Relaxed structures: MgY3C

Superlattices of MgY3C and AlY3C were built with (001) interfaces. Each has n planes of Mg and then n of Al, and n was varied. Indices refer to the conventional cell of the ordered crystal (Pm-3m). Each stands free: its atoms and lattice relaxed, so the two kinds of layer share one in-plane lattice. The two pure crystals are given unstrained, in the same structure.

MgY3C (Pm-3m), relaxed in PBEsol:
{"group": "Pm-3m", "cell": {"a": 4.93}, "sites": [["C", "1b", 0.5, 0.5, 0.5], ["Mg", "1a", 0, 0, 0], ["Y", "3c", 0, 0.5, 0.5]]}

MgY3C (Pm-3m), relaxed in r2SCAN+D3(BJ)-ATM:
{"group": "Pm-3m", "cell": {"a": 4.976}, "sites": [["C", "1b", 0.5, 0.5, 0.5], ["Mg", "1a", 0, 0, 0], ["Y", "3c", 0, 0.5, 0.5]]}

MgAlY6C2 (P4/mmm), 1 + 1 superlattice, relaxed in PBEsol:
{"group": "P4/mmm", "cell": {"a": 4.869, "c": 9.84}, "sites": [["Al", "1a", 0, 0, 0], ["C", "2h", 0.5, 0.5, 0.2477], ["Mg", "1b", 0, 0, 0.5], ["Y", "1c", 0.5, 0.5, 0], ["Y", "1d", 0.5, 0.5, 0.5], ["Y", "4i", 0, 0.5, 0.2405]]}

MgAlY6C2 (P4/mmm), 1 + 1 superlattice, relaxed in r2SCAN+D3(BJ)-ATM:
{"group": "P4/mmm", "cell": {"a": 4.907, "c": 9.924}, "sites": [["Al", "1a", 0, 0, 0], ["C", "2h", 0.5, 0.5, 0.2472], ["Mg", "1b", 0, 0, 0.5], ["Y", "1c", 0.5, 0.5, 0], ["Y", "1d", 0.5, 0.5, 0.5], ["Y", "4i", 0, 0.5, 0.2406]]}

MgAlY6C2 (P4/mmm), 2 + 2 superlattice, relaxed in r2SCAN:
{"group": "P4/mmm", "cell": {"a": 4.924, "c": 19.9}, "sites": [["Al", "2g", 0, 0, 0.1225], ["C", "1c", 0.5, 0.5, 0], ["C", "1d", 0.5, 0.5, 0.5], ["C", "2h", 0.5, 0.5, 0.2462], ["Mg", "2g", 0, 0, 0.3718], ["Y", "2e", 0, 0.5, 0.5], ["Y", "2f", 0, 0.5, 0], ["Y", "2h", 0.5, 0.5, 0.1223], ["Y", "2h", 0.5, 0.5, 0.3722], ["Y", "4i", 0, 0.5, 0.2427]]}

MgAlY6C2 (P4/mmm), 2 + 2 superlattice, relaxed in PBEsol:
{"group": "P4/mmm", "cell": {"a": 4.87, "c": 19.653}, "sites": [["Al", "2g", 0, 0, 0.1228], ["C", "1c", 0.5, 0.5, 0], ["C", "1d", 0.5, 0.5, 0.5], ["C", "2h", 0.5, 0.5, 0.2471], ["Mg", "2g", 0, 0, 0.3722], ["Y", "2e", 0, 0.5, 0.5], ["Y", "2f", 0, 0.5, 0], ["Y", "2h", 0.5, 0.5, 0.1225], ["Y", "2h", 0.5, 0.5, 0.3726], ["Y", "4i", 0, 0.5, 0.2429]]}

MgAlY6C2 (P4/mmm), 2 + 2 superlattice, relaxed in r2SCAN+D3(BJ)-ATM:
{"group": "P4/mmm", "cell": {"a": 4.908, "c": 19.831}, "sites": [["Al", "2g", 0, 0, 0.1225], ["C", "1c", 0.5, 0.5, 0], ["C", "1d", 0.5, 0.5, 0.5], ["C", "2h", 0.5, 0.5, 0.2463], ["Mg", "2g", 0, 0, 0.3719], ["Y", "2e", 0, 0.5, 0.5], ["Y", "2f", 0, 0.5, 0], ["Y", "2h", 0.5, 0.5, 0.1223], ["Y", "2h", 0.5, 0.5, 0.3723], ["Y", "4i", 0, 0.5, 0.2428]]}

AlY3C (Pm-3m), relaxed in r2SCAN:
{"group": "Pm-3m", "cell": {"a": 4.888}, "sites": [["Al", "1a", 0, 0, 0], ["C", "1b", 0.5, 0.5, 0.5], ["Y", "3c", 0, 0.5, 0.5]]}

AlY3C (Pm-3m), relaxed in r2SCAN+D3(BJ)-ATM:
{"group": "Pm-3m", "cell": {"a": 4.872}, "sites": [["Al", "1a", 0, 0, 0], ["C", "1b", 0.5, 0.5, 0.5], ["Y", "3c", 0, 0.5, 0.5]]}
